Relaxed structures from a DFT study of interstitial N at the coincidence interface of C54 TiSi2(001) with Ru(0001)

They can include metastable forms and reference structures, such as a clean host or a free molecule. Learned potentials proposed many of the starting structures, and made any amorphous part.

A periodic cell (NRu48Si56Ti28), relaxed in r2SCAN with the first 24 atoms held:
133
Lattice="9.5153 0 0 4.7153 8.2648 0 -1.969 -2.0813 23.2306" pbc="T T T"
Ru 2.445 -1.379 18.909
Ru 7.202 -1.379 18.909
Ru 4.803 2.753 18.909
Ru 9.56 2.753 18.909
Ru 0.071 0.02 18.952
Ru 4.828 0.02 18.952
Ru 2.451 1.391 18.99
Ru 7.209 1.391 18.99
Ru 2.429 4.152 18.952
Ru 7.186 4.152 18.952
Ru 4.808 5.523 18.99
Ru 9.566 5.523 18.99
Si -0.658 -1.303 20.881
Si 4.1 -1.303 20.881
Si 1.756 -0.006 20.886
Si 6.514 -0.006 20.886
Si 1.7 2.829 20.881
Si 6.458 2.829 20.881
Si 4.114 4.127 20.886
Si 8.872 4.127 20.886
Ti 4.128 1.396 21.057
Ti 8.885 1.396 21.057
Ti 6.485 5.529 21.057
Ti 11.243 5.529 21.057
Si 0.151 0.083 2.017
Si 4.909 0.083 2.02
Ti 2.565 1.477 2.031
Ti 7.322 1.478 2.027
Si 4.977 2.875 2.026
Si 9.736 2.874 2.029
Si 2.508 4.216 2.021
Si 7.267 4.215 2.021
Ti 4.923 5.609 2.029
Ti 9.679 5.609 2.034
Si 7.337 7.006 2.028
Si 12.092 7.007 2.024
Si 8.535 0.801 4.148
Si 6.091 2.14 4.149
Si 3.688 6.275 4.145
Si 3.777 0.793 4.156
Si 1.334 2.141 4.155
Ti 3.731 3.532 4.155
Ti 8.49 3.537 4.159
Si 6.133 4.93 4.154
Si 10.892 4.93 4.159
Si 8.444 6.272 4.158
Ti 6.089 7.667 4.153
Ti 10.848 7.667 4.155
Si 1.388 0.805 6.281
Si 6.145 0.813 6.279
Si 3.692 2.12 6.281
Si 8.452 2.124 6.276
Ti 6.096 3.538 6.273
Ti 10.852 3.534 6.282
Si 3.736 4.95 6.275
Si 8.508 4.94 6.297
Si 6.048 6.259 6.284
Si 10.798 6.263 6.285
Ti 8.453 7.665 6.284
Ti 13.21 7.67 6.262
Si 2.5 0.021 8.408
Si 7.264 0.034 8.384
Ti 4.918 1.452 8.446
Ti 9.674 1.459 8.447
Si 2.558 2.872 8.404
Si 7.319 2.873 8.402
Si 4.799 4.136 8.363
Si 9.616 4.167 8.43
Ti 11.994 5.586 8.443
Si 4.874 7.017 8.373
Si 9.658 7 8.428
Ti 7.256 5.598 8.472
Ti 7.257 1.433 10.454
Ti 2.5 1.469 10.474
N 6.663 5.549 10.511
Ti 4.711 5.573 10.453
Ti 9.689 5.593 10.527
Si 0.101 0.117 10.689
Si 4.918 0.143 10.681
Si 4.891 2.748 10.687
Si 9.675 2.728 10.688
Si 7.438 3.961 10.726
Si 2.418 4.179 10.665
Si 11.977 6.963 10.654
Si 7.445 7.152 10.72
Ru 4.029 4.145 12.536
Ru 1.673 0.029 12.594
Ru 6.449 0.022 12.588
Ru 6.424 2.744 12.621
Ru 1.677 2.751 12.616
Ru 8.839 4.153 12.616
Ru 4.017 6.899 12.571
Ru 8.819 6.89 12.644
Ru 4.023 1.379 12.665
Ru 8.778 1.388 12.67
Ru 6.45 5.523 12.673
Ru 11.156 5.521 12.655
Ru 2.449 1.385 14.741
Ru 7.204 1.387 14.742
Ru 4.817 2.762 14.747
Ru 7.201 4.144 14.741
Ru 4.8 5.518 14.694
Ru 9.579 5.518 14.748
Ru 7.183 6.894 14.742
Ru 0.079 0.012 14.752
Ru 4.846 0.021 14.767
Ru 9.585 2.755 14.763
Ru 2.452 4.145 14.754
Ru 11.953 6.894 14.75
Ru -0.701 -1.377 16.81
Ru 4.046 -1.371 16.813
Ru 1.668 0.007 16.814
Ru 6.429 0.006 16.819
Ru 4.023 1.386 16.845
Ru 8.783 1.379 16.845
Ru 1.652 2.763 16.82
Ru 6.406 2.764 16.814
Ru 4.034 4.146 16.807
Ru 8.78 4.141 16.813
Ru 6.383 5.514 16.836
Ru 11.148 5.515 16.843
Si 0.56 -1.984 23.138
Si 5.319 -1.984 23.136
Ti 2.984 -0.599 23.098
Ti 7.741 -0.598 23.098
Si 0.649 0.782 23.133
Si 5.407 0.783 23.132
Si 2.918 2.149 23.137
Si 7.675 2.148 23.139
Ti 5.341 3.533 23.098
Ti 10.098 3.533 23.097
Si 3.006 4.913 23.132
Si 7.764 4.913 23.134

A periodic cell (NRu48Si56Ti28), relaxed in r2SCAN with the first 24 atoms held:
133
Lattice="9.5153 0 0 4.7153 8.2648 0 -1.969 -2.0813 23.2306" pbc="T T T"
Ru 2.445 -1.379 18.909
Ru 7.202 -1.379 18.909
Ru 4.803 2.753 18.909
Ru 9.56 2.753 18.909
Ru 0.071 0.02 18.952
Ru 4.828 0.02 18.952
Ru 2.451 1.391 18.99
Ru 7.209 1.391 18.99
Ru 2.429 4.152 18.952
Ru 7.186 4.152 18.952
Ru 4.808 5.523 18.99
Ru 9.566 5.523 18.99
Si -0.658 -1.303 20.881
Si 4.1 -1.303 20.881
Si 1.756 -0.006 20.886
Si 6.514 -0.006 20.886
Si 1.7 2.829 20.881
Si 6.458 2.829 20.881
Si 4.114 4.127 20.886
Si 8.872 4.127 20.886
Ti 4.128 1.396 21.057
Ti 8.885 1.396 21.057
Ti 6.485 5.529 21.057
Ti 11.243 5.529 21.057
Si 0.175 0.093 1.998
Si 4.942 0.087 2.01
Ti 2.594 1.486 2.022
Ti 7.352 1.486 2.008
Si 5.013 2.881 2.001
Si 9.762 2.887 2.018
Si 2.534 4.228 2.005
Si 7.307 4.218 1.999
Ti 4.952 5.619 1.995
Ti 9.71 5.618 2.024
Si 7.368 7.011 2.013
Si 12.111 7.021 2.004
Si 3.822 0.802 4.14
Si 8.575 0.828 4.127
Si 6.12 2.134 4.123
Si 1.36 2.16 4.142
Ti 3.764 3.532 4.114
Si 6.158 4.931 4.093
Si 10.926 4.941 4.15
Si 3.737 6.302 4.092
Ti 6.129 7.696 4.118
Ti 10.887 7.674 4.149
Ti 8.521 3.554 4.151
Si 8.486 6.289 4.15
Ti 6.169 3.54 6.201
Si 3.776 4.963 6.167
Si 6.117 6.262 6.177
Ti 13.242 7.687 6.21
Si 1.447 0.832 6.269
Si 6.199 0.828 6.277
Si 3.729 2.127 6.269
Si 8.498 2.14 6.284
Ti 10.896 3.543 6.277
Si 8.559 4.96 6.29
Si 10.846 6.271 6.292
Ti 8.51 7.688 6.279
Si 4.8 4.007 8.171
Si 5.085 7.2 8.199
Si 7.34 0.045 8.402
Si 2.575 0.051 8.438
Si 2.604 2.91 8.442
Si 7.338 2.904 8.412
Si 9.675 4.197 8.41
Ti 12.16 5.609 8.433
Si 9.722 7.017 8.42
Ti 4.97 1.485 8.466
Ti 9.726 1.47 8.467
Ti 7.24 5.607 8.453
N 4.923 5.596 8.863
Ti 2.513 1.484 10.524
Ti 7.267 1.469 10.491
Ti 9.625 5.604 10.501
Si 4.877 0.086 10.681
Si 0.119 0.179 10.72
Si 4.91 2.704 10.733
Si 9.654 2.807 10.685
Si 2.423 4.234 10.699
Si 7.279 4.209 10.709
Si 11.972 6.925 10.698
Si 7.303 6.952 10.707
Ti 4.879 5.621 10.762
Ru 1.669 0.019 12.594
Ru 6.427 0.025 12.583
Ru 1.652 2.754 12.622
Ru 6.425 2.751 12.627
Ru 4.011 4.117 12.575
Ru 8.79 4.159 12.601
Ru 3.984 6.94 12.637
Ru 8.778 6.885 12.63
Ru 4.012 1.371 12.669
Ru 8.767 1.395 12.669
Ru 6.424 5.51 12.698
Ru 11.125 5.518 12.671
Ru 2.434 1.387 14.743
Ru 7.191 1.383 14.744
Ru 4.792 5.517 14.739
Ru 9.551 5.519 14.746
Ru 0.081 0.02 14.764
Ru 4.833 0.013 14.769
Ru 4.815 2.761 14.755
Ru 9.572 2.761 14.767
Ru 2.43 4.145 14.762
Ru 7.194 4.133 14.773
Ru 7.174 6.904 14.766
Ru 11.92 6.891 14.764
Ru -0.715 -1.368 16.819
Ru 4.045 -1.371 16.825
Ru 1.664 0.012 16.827
Ru 6.422 0.009 16.823
Ru 4.019 1.384 16.846
Ru 8.776 1.382 16.847
Ru 1.646 2.763 16.823
Ru 6.4 2.759 16.826
Ru 4.019 4.139 16.819
Ru 8.78 4.143 16.824
Ru 6.379 5.515 16.845
Ru 11.135 5.512 16.851
Si 0.574 -1.974 23.134
Si 5.331 -1.974 23.127
Ti 2.995 -0.595 23.09
Ti 7.753 -0.587 23.091
Si 0.659 0.788 23.124
Si 5.418 0.787 23.117
Si 2.929 2.154 23.124
Si 7.69 2.159 23.134
Ti 5.352 3.541 23.089
Ti 10.112 3.542 23.089
Si 3.021 4.925 23.116
Si 7.775 4.918 23.125

A periodic cell (NRu48Si56Ti28), relaxed in r2SCAN with the first 24 atoms held:
133
Lattice="9.5153 0 0 4.7153 8.2648 0 -1.969 -2.0813 23.2306" pbc="T T T"
Ru 2.445 -1.379 18.909
Ru 7.202 -1.379 18.909
Ru 4.803 2.753 18.909
Ru 9.56 2.753 18.909
Ru 0.071 0.02 18.952
Ru 4.828 0.02 18.952
Ru 2.451 1.391 18.99
Ru 7.209 1.391 18.99
Ru 2.429 4.152 18.952
Ru 7.186 4.152 18.952
Ru 4.808 5.523 18.99
Ru 9.566 5.523 18.99
Si -0.658 -1.303 20.881
Si 4.1 -1.303 20.881
Si 1.756 -0.006 20.886
Si 6.514 -0.006 20.886
Si 1.7 2.829 20.881
Si 6.458 2.829 20.881
Si 4.114 4.127 20.886
Si 8.872 4.127 20.886
Ti 4.128 1.396 21.057
Ti 8.885 1.396 21.057
Ti 6.485 5.529 21.057
Ti 11.243 5.529 21.057
Si 0.181 0.076 2.01
Si 4.94 0.073 2.018
Ti 2.598 1.468 2.027
Ti 7.353 1.47 2.031
Si 5.008 2.868 2.026
Si 9.769 2.864 2.015
Si 2.542 4.206 2.018
Si 7.294 4.209 2.012
Ti 4.954 5.604 2.027
Ti 9.713 5.6 2.024
Si 7.368 6.997 2.015
Si 12.124 6.999 2.026
Si 1.36 2.13 4.138
Ti 8.524 3.515 4.132
Si 6.172 4.919 4.149
Si 10.927 4.916 4.147
Si 8.476 6.26 4.138
Ti 6.125 7.658 4.135
Si 3.816 0.782 4.154
Si 8.573 0.779 4.152
Si 6.116 2.128 4.15
Ti 3.762 3.517 4.16
Si 3.722 6.26 4.152
Ti 10.881 7.654 4.156
Si 8.596 4.909 6.224
Si 1.402 0.781 6.267
Si 6.183 0.805 6.285
Si 3.72 2.103 6.299
Si 8.492 2.116 6.274
Ti 6.143 3.526 6.276
Ti 10.903 3.515 6.271
Si 3.802 4.929 6.28
Si 10.858 6.242 6.289
Si 6.077 6.259 6.263
Ti 8.491 7.641 6.272
Ti 13.263 7.659 6.288
Si 2.541 0.143 8.341
Si 7.251 0.062 8.405
Si 7.362 2.829 8.4
Si 2.612 2.922 8.444
Si 4.905 4.135 8.394
Si 9.71 4.15 8.41
Ti 7.401 5.5 8.379
Si 9.732 6.994 8.407
Ti 4.938 1.439 8.471
Ti 9.703 1.495 8.452
Ti 12.119 5.607 8.453
Si 4.794 7.154 8.486
N 6.468 6.944 9.306
Ti 2.473 1.497 10.534
Ti 7.188 1.473 10.508
Ti 4.873 5.617 10.452
Ti 9.619 5.58 10.486
Si 4.824 0.074 10.688
Si 4.881 2.8 10.678
Si 9.627 2.811 10.684
Si 7.236 4.199 10.684
Si 2.473 4.268 10.675
Si 12.012 6.926 10.681
Si 0.035 0.235 10.753
Si 7.269 6.845 10.881
Ru 6.418 0.024 12.582
Ru 1.654 0.051 12.593
Ru 1.651 2.781 12.604
Ru 6.407 2.764 12.616
Ru 4.026 4.171 12.554
Ru 8.787 4.161 12.596
Ru 4.013 6.901 12.588
Ru 4.012 1.395 12.659
Ru 8.755 1.421 12.692
Ru 6.365 5.511 12.652
Ru 11.127 5.531 12.658
Ru 8.809 6.896 12.665
Ru 2.44 1.401 14.738
Ru 7.18 1.391 14.742
Ru 4.813 2.775 14.749
Ru 2.435 4.153 14.75
Ru 4.786 5.531 14.727
Ru 9.554 5.518 14.745
Ru 0.069 0.02 14.755
Ru 4.831 0.033 14.764
Ru 9.573 2.779 14.762
Ru 7.194 4.144 14.761
Ru 7.165 6.901 14.75
Ru 11.933 6.9 14.751
Ru -0.713 -1.368 16.817
Ru 4.042 -1.365 16.818
Ru 1.662 0.015 16.815
Ru 6.42 0.01 16.819
Ru 4.019 1.389 16.842
Ru 8.777 1.387 16.842
Ru 1.645 2.768 16.817
Ru 6.399 2.766 16.819
Ru 4.021 4.149 16.815
Ru 8.777 4.147 16.822
Ru 6.375 5.518 16.837
Ru 11.138 5.518 16.843
Si 0.57 -1.987 23.136
Si 5.327 -1.989 23.14
Ti 2.992 -0.604 23.097
Ti 7.749 -0.605 23.093
Si 0.658 0.776 23.128
Si 5.415 0.773 23.128
Si 2.926 2.143 23.139
Si 7.684 2.143 23.135
Ti 5.35 3.527 23.093
Ti 10.108 3.528 23.097
Si 3.015 4.907 23.126
Si 7.773 4.908 23.127

A periodic cell (NRu48Si56Ti28), relaxed in r2SCAN with the first 24 atoms held:
133
Lattice="9.5153 0 0 4.7153 8.2648 0 -1.969 -2.0813 23.2306" pbc="T T T"
Ru 2.445 -1.379 18.909
Ru 7.202 -1.379 18.909
Ru 4.803 2.753 18.909
Ru 9.56 2.753 18.909
Ru 0.071 0.02 18.952
Ru 4.828 0.02 18.952
Ru 2.451 1.391 18.99
Ru 7.209 1.391 18.99
Ru 2.429 4.152 18.952
Ru 7.186 4.152 18.952
Ru 4.808 5.523 18.99
Ru 9.566 5.523 18.99
Si -0.658 -1.303 20.881
Si 4.1 -1.303 20.881
Si 1.756 -0.006 20.886
Si 6.514 -0.006 20.886
Si 1.7 2.829 20.881
Si 6.458 2.829 20.881
Si 4.114 4.127 20.886
Si 8.872 4.127 20.886
Ti 4.128 1.396 21.057
Ti 8.885 1.396 21.057
Ti 6.485 5.529 21.057
Ti 11.243 5.529 21.057
Si 0.193 0.089 2.011
Si 4.945 0.087 2.019
Ti 2.603 1.483 2.033
Ti 7.36 1.484 2.019
Si 5.013 2.881 2.02
Si 9.775 2.882 2.022
Si 2.546 4.223 2.019
Si 7.3 4.223 2.013
Ti 4.959 5.617 2.019
Ti 9.718 5.616 2.03
Si 7.373 7.012 2.024
Si 12.126 7.016 2.018
Si 8.578 0.798 4.127
Si 6.135 2.14 4.136
Ti 8.529 3.547 4.142
Si 6.18 4.952 4.141
Si 3.73 6.288 4.125
Si 3.824 0.798 4.157
Si 1.375 2.155 4.154
Ti 3.78 3.543 4.151
Si 10.937 4.938 4.159
Si 8.491 6.287 4.155
Ti 6.133 7.679 4.152
Ti 10.89 7.672 4.155
Si 8.554 2.118 6.237
Ti 6.167 3.522 6.225
Ti 13.259 7.68 6.241
Si 1.455 0.82 6.282
Si 6.202 0.818 6.282
Si 3.742 2.127 6.289
Ti 10.931 3.549 6.287
Si 8.573 4.938 6.264
Si 3.823 4.989 6.253
Si 6.097 6.275 6.294
Si 10.853 6.265 6.295
Ti 8.512 7.675 6.293
Si 7.412 2.727 8.307
Si 4.817 4.039 8.326
Si 7.327 0.045 8.399
Si 2.539 0.055 8.423
Ti 9.738 1.472 8.444
Si 2.595 2.885 8.447
Si 9.674 4.164 8.408
Ti 7.356 5.634 8.434
Ti 12.112 5.6 8.445
Si 9.76 7.029 8.434
Si 4.916 7.128 8.39
Ti 4.959 1.458 8.467
N 5.983 4.639 9.511
Ti 2.479 1.472 10.52
Ti 7.265 1.468 10.488
Ti 9.529 5.571 10.476
Ti 4.763 5.687 10.513
Si 4.849 0.044 10.689
Si 0.125 0.151 10.685
Si 9.65 2.799 10.68
Si 2.432 4.244 10.678
Si 7.206 4.175 10.723
Si 11.911 6.929 10.679
Si 7.257 6.975 10.723
Si 4.866 2.56 10.792
Ru 4.027 4.126 12.517
Ru 1.655 0.032 12.612
Ru 6.416 0.024 12.592
Ru 8.77 1.395 12.649
Ru 1.642 2.766 12.623
Ru 6.41 2.761 12.619
Ru 8.797 4.15 12.628
Ru 6.386 5.533 12.646
Ru 3.992 6.93 12.609
Ru 8.777 6.887 12.643
Ru 4.001 1.349 12.71
Ru 11.115 5.52 12.658
Ru 7.195 1.385 14.74
Ru 4.807 2.768 14.749
Ru 2.438 4.149 14.75
Ru 7.185 4.15 14.749
Ru 4.79 5.515 14.707
Ru 0.069 0.014 14.757
Ru 4.84 0.004 14.773
Ru 2.416 1.393 14.752
Ru 9.567 2.76 14.761
Ru 9.554 5.515 14.75
Ru 7.172 6.897 14.759
Ru 11.924 6.894 14.752
Ru -0.715 -1.374 16.814
Ru 4.042 -1.374 16.82
Ru 1.658 0.007 16.821
Ru 6.424 0.01 16.822
Ru 4.018 1.385 16.842
Ru 8.777 1.382 16.842
Ru 1.644 2.768 16.822
Ru 6.399 2.764 16.815
Ru 4.022 4.145 16.81
Ru 8.773 4.142 16.82
Ru 6.372 5.515 16.836
Ru 11.138 5.514 16.844
Si 0.576 -1.976 23.139
Si 5.333 -1.976 23.134
Ti 2.998 -0.593 23.096
Ti 7.756 -0.59 23.096
Si 0.663 0.786 23.129
Si 5.421 0.79 23.124
Si 2.933 2.153 23.135
Si 7.691 2.156 23.14
Ti 5.355 3.541 23.096
Ti 10.114 3.539 23.096
Si 3.021 4.92 23.124
Si 7.778 4.919 23.128

A periodic cell (NRu48Si56Ti28), relaxed in r2SCAN with the first 24 atoms held:
133
Lattice="9.5153 0 0 4.7153 8.2648 0 -1.969 -2.0813 23.2306" pbc="T T T"
Ru 2.445 -1.379 18.909
Ru 7.202 -1.379 18.909
Ru 4.803 2.753 18.909
Ru 9.56 2.753 18.909
Ru 0.071 0.02 18.952
Ru 4.828 0.02 18.952
Ru 2.451 1.391 18.99
Ru 7.209 1.391 18.99
Ru 2.429 4.152 18.952
Ru 7.186 4.152 18.952
Ru 4.808 5.523 18.99
Ru 9.566 5.523 18.99
Si -0.658 -1.303 20.881
Si 4.1 -1.303 20.881
Si 1.756 -0.006 20.886
Si 6.514 -0.006 20.886
Si 1.7 2.829 20.881
Si 6.458 2.829 20.881
Si 4.114 4.127 20.886
Si 8.872 4.127 20.886
Ti 4.128 1.396 21.057
Ti 8.885 1.396 21.057
Ti 6.485 5.529 21.057
Ti 11.243 5.529 21.057
Si 0.169 0.104 2.008
Si 4.925 0.102 2.019
Ti 2.582 1.495 2.028
Ti 7.338 1.498 2.021
Si 4.991 2.896 2.021
Si 9.757 2.892 2.019
Si 2.525 4.233 2.02
Si 7.28 4.238 2.008
Ti 4.938 5.63 2.023
Ti 9.697 5.628 2.031
Si 7.352 7.026 2.018
Si 12.11 7.027 2.022
Si 8.565 0.83 4.134
Si 6.112 2.173 4.14
Ti 8.512 3.575 4.131
Si 6.162 4.959 4.134
Si 3.71 6.303 4.146
Ti 6.113 7.698 4.14
Si 3.804 0.827 4.155
Si 1.352 2.169 4.151
Ti 3.757 3.565 4.16
Si 10.919 4.96 4.153
Si 8.468 6.314 4.152
Ti 10.874 7.695 4.151
Si 8.436 2.178 6.223
Ti 8.53 -0.558 6.257
Si 1.439 0.826 6.277
Si 6.171 0.846 6.273
Si 3.714 2.151 6.289
Ti 6.122 3.573 6.261
Ti 10.889 3.566 6.279
Si 3.789 4.976 6.288
Si 8.538 4.974 6.271
Si 6.109 6.304 6.264
Si 10.845 6.29 6.291
Ti 8.484 7.696 6.293
Si 4.955 6.904 8.33
Si 7.284 0.089 8.377
Ti 9.646 1.587 8.36
Si 2.585 2.901 8.419
Si 7.325 2.924 8.397
Si 4.896 4.144 8.414
Si 9.667 4.268 8.392
Ti 7.321 5.585 8.449
Si 9.761 7.034 8.419
Si 2.661 -0.059 8.492
Ti 4.935 1.472 8.45
Ti 12.096 5.634 8.466
N 0.865 0.081 9.348
Ti 2.396 1.413 10.463
Ti 7.234 1.5 10.481
Ti 4.859 5.531 10.516
Ti 9.695 5.622 10.514
Si 4.843 0.104 10.687
Si 4.836 2.733 10.688
Si 9.635 2.883 10.659
Si 2.475 4.197 10.668
Si 7.256 4.221 10.674
Si 12.064 6.952 10.671
Si 7.34 6.808 10.754
Si 0.029 0.108 10.908
Ru 1.712 -0.007 12.623
Ru 6.433 0.006 12.556
Ru 1.669 2.744 12.601
Ru 6.416 2.748 12.593
Ru 4.032 4.135 12.57
Ru 8.79 4.146 12.594
Ru 4.021 6.848 12.624
Ru 4.007 1.368 12.657
Ru 8.766 1.418 12.677
Ru 6.382 5.494 12.661
Ru 11.147 5.497 12.663
Ru 8.798 6.878 12.651
Ru 2.442 1.387 14.744
Ru 7.193 1.375 14.728
Ru 4.822 2.749 14.746
Ru 4.802 5.505 14.742
Ru 9.565 5.506 14.74
Ru 11.93 6.891 14.749
Ru 0.082 0.006 14.757
Ru 4.845 0.015 14.759
Ru 9.585 2.764 14.758
Ru 2.436 4.131 14.754
Ru 7.194 4.13 14.754
Ru 7.178 6.874 14.766
Ru -0.712 -1.378 16.816
Ru 4.05 -1.374 16.817
Ru 1.668 0.005 16.817
Ru 6.425 0.004 16.82
Ru 4.024 1.379 16.842
Ru 8.779 1.38 16.84
Ru 1.647 2.757 16.82
Ru 6.405 2.754 16.816
Ru 4.024 4.135 16.814
Ru 8.78 4.138 16.819
Ru 6.379 5.507 16.845
Ru 11.142 5.511 16.842
Si 0.572 -1.967 23.135
Si 5.328 -1.967 23.134
Ti 2.994 -0.583 23.096
Ti 7.752 -0.582 23.093
Si 0.659 0.798 23.13
Si 5.418 0.798 23.125
Si 2.929 2.165 23.134
Si 7.686 2.167 23.136
Ti 10.111 3.55 23.096
Ti 5.351 3.551 23.093
Si 3.017 4.929 23.125
Si 7.774 4.929 23.13

A periodic cell (NRu48Si56Ti28), relaxed in r2SCAN with the first 24 atoms held:
133
Lattice="9.5153 0 0 4.7153 8.2648 0 -1.969 -2.0813 23.2306" pbc="T T T"
Ru 2.445 -1.379 18.909
Ru 7.202 -1.379 18.909
Ru 4.803 2.753 18.909
Ru 9.56 2.753 18.909
Ru 0.071 0.02 18.952
Ru 4.828 0.02 18.952
Ru 2.451 1.391 18.99
Ru 7.209 1.391 18.99
Ru 2.429 4.152 18.952
Ru 7.186 4.152 18.952
Ru 4.808 5.523 18.99
Ru 9.566 5.523 18.99
Si -0.658 -1.303 20.881
Si 4.1 -1.303 20.881
Si 1.756 -0.006 20.886
Si 6.514 -0.006 20.886
Si 1.7 2.829 20.881
Si 6.458 2.829 20.881
Si 4.114 4.127 20.886
Si 8.872 4.127 20.886
Ti 4.128 1.396 21.057
Ti 8.885 1.396 21.057
Ti 6.485 5.529 21.057
Ti 11.243 5.529 21.057
Si 0.187 0.103 2.006
Si 4.945 0.102 2.012
Ti 2.601 1.495 2.02
Ti 7.358 1.499 2.019
Si 5.009 2.896 2.018
Si 9.778 2.89 2.016
Si 2.546 4.232 2.017
Si 7.301 4.237 2.006
Ti 4.959 5.631 2.018
Ti 9.719 5.626 2.022
Si 7.371 7.026 2.012
Si 12.13 7.025 2.018
Si 3.824 0.832 4.139
Si 8.586 0.829 4.129
Si 1.377 2.163 4.146
Si 6.135 2.178 4.135
Ti 8.535 3.569 4.13
Si 6.181 4.957 4.135
Si 10.939 4.954 4.148
Si 3.733 6.301 4.141
Si 8.491 6.299 4.13
Ti 6.138 7.695 4.137
Ti 10.893 7.691 4.141
Ti 3.777 3.563 4.159
Ti 8.556 -0.559 6.25
Si 8.472 2.175 6.225
Ti 8.548 7.685 6.238
Si 1.472 0.803 6.276
Si 6.206 0.845 6.255
Si 3.75 2.146 6.287
Ti 6.149 3.573 6.262
Ti 10.916 3.562 6.273
Si 3.815 4.978 6.283
Si 8.566 4.974 6.265
Si 6.138 6.302 6.258
Si 10.879 6.285 6.282
Ti 9.711 1.562 8.343
Si 4.972 6.96 8.341
Si 2.791 0.027 8.37
Si 7.283 0.088 8.36
Ti 5.002 1.504 8.433
Si 2.604 2.885 8.424
Si 7.371 2.926 8.402
Si 4.921 4.162 8.403
Si 9.688 4.266 8.383
Ti 7.339 5.614 8.44
Si 9.784 7.049 8.408
Ti 12.12 5.635 8.464
N 0.601 0.06 9.505
Ti 2.332 1.345 10.412
Ti 7.196 1.509 10.492
Ti 4.853 5.538 10.503
Ti 9.67 5.627 10.496
Si 4.831 0.114 10.672
Si 4.8 2.729 10.682
Si 9.618 2.893 10.657
Si 2.464 4.185 10.665
Si 7.246 4.24 10.664
Si 7.321 6.846 10.727
Si 12.028 6.916 10.692
Si -0.016 0.061 11.083
Ru 6.417 0.01 12.56
Ru 3.99 1.374 12.647
Ru 1.664 2.74 12.584
Ru 6.399 2.762 12.583
Ru 4.023 4.134 12.564
Ru 8.774 4.162 12.594
Ru 8.786 6.882 12.646
Ru 1.733 -0.006 12.663
Ru 8.74 1.461 12.688
Ru 6.374 5.506 12.652
Ru 11.13 5.501 12.666
Ru 3.984 6.811 12.667
Ru 2.436 1.399 14.749
Ru 7.176 1.38 14.731
Ru 4.812 2.751 14.742
Ru 9.553 5.511 14.742
Ru 0.072 0.01 14.763
Ru 4.838 0.019 14.756
Ru 9.586 2.777 14.76
Ru 2.428 4.132 14.754
Ru 7.187 4.136 14.755
Ru 4.805 5.495 14.753
Ru 7.173 6.87 14.774
Ru 11.912 6.894 14.759
Ru -0.717 -1.38 16.817
Ru 4.048 -1.371 16.82
Ru 1.666 0.008 16.819
Ru 6.419 0.008 16.826
Ru 4.022 1.381 16.842
Ru 8.774 1.385 16.838
Ru 1.644 2.759 16.824
Ru 6.399 2.757 16.815
Ru 4.019 4.134 16.815
Ru 8.776 4.14 16.82
Ru 11.137 5.511 16.843
Ru 6.377 5.508 16.85
Si 0.578 -1.966 23.132
Si 5.335 -1.967 23.134
Ti 3 -0.582 23.094
Ti 7.759 -0.582 23.091
Si 0.667 0.797 23.124
Si 5.424 0.797 23.121
Si 2.936 2.166 23.134
Si 7.692 2.165 23.134
Ti 10.117 3.549 23.095
Ti 5.358 3.55 23.091
Si 3.024 4.929 23.121
Si 7.78 4.929 23.124
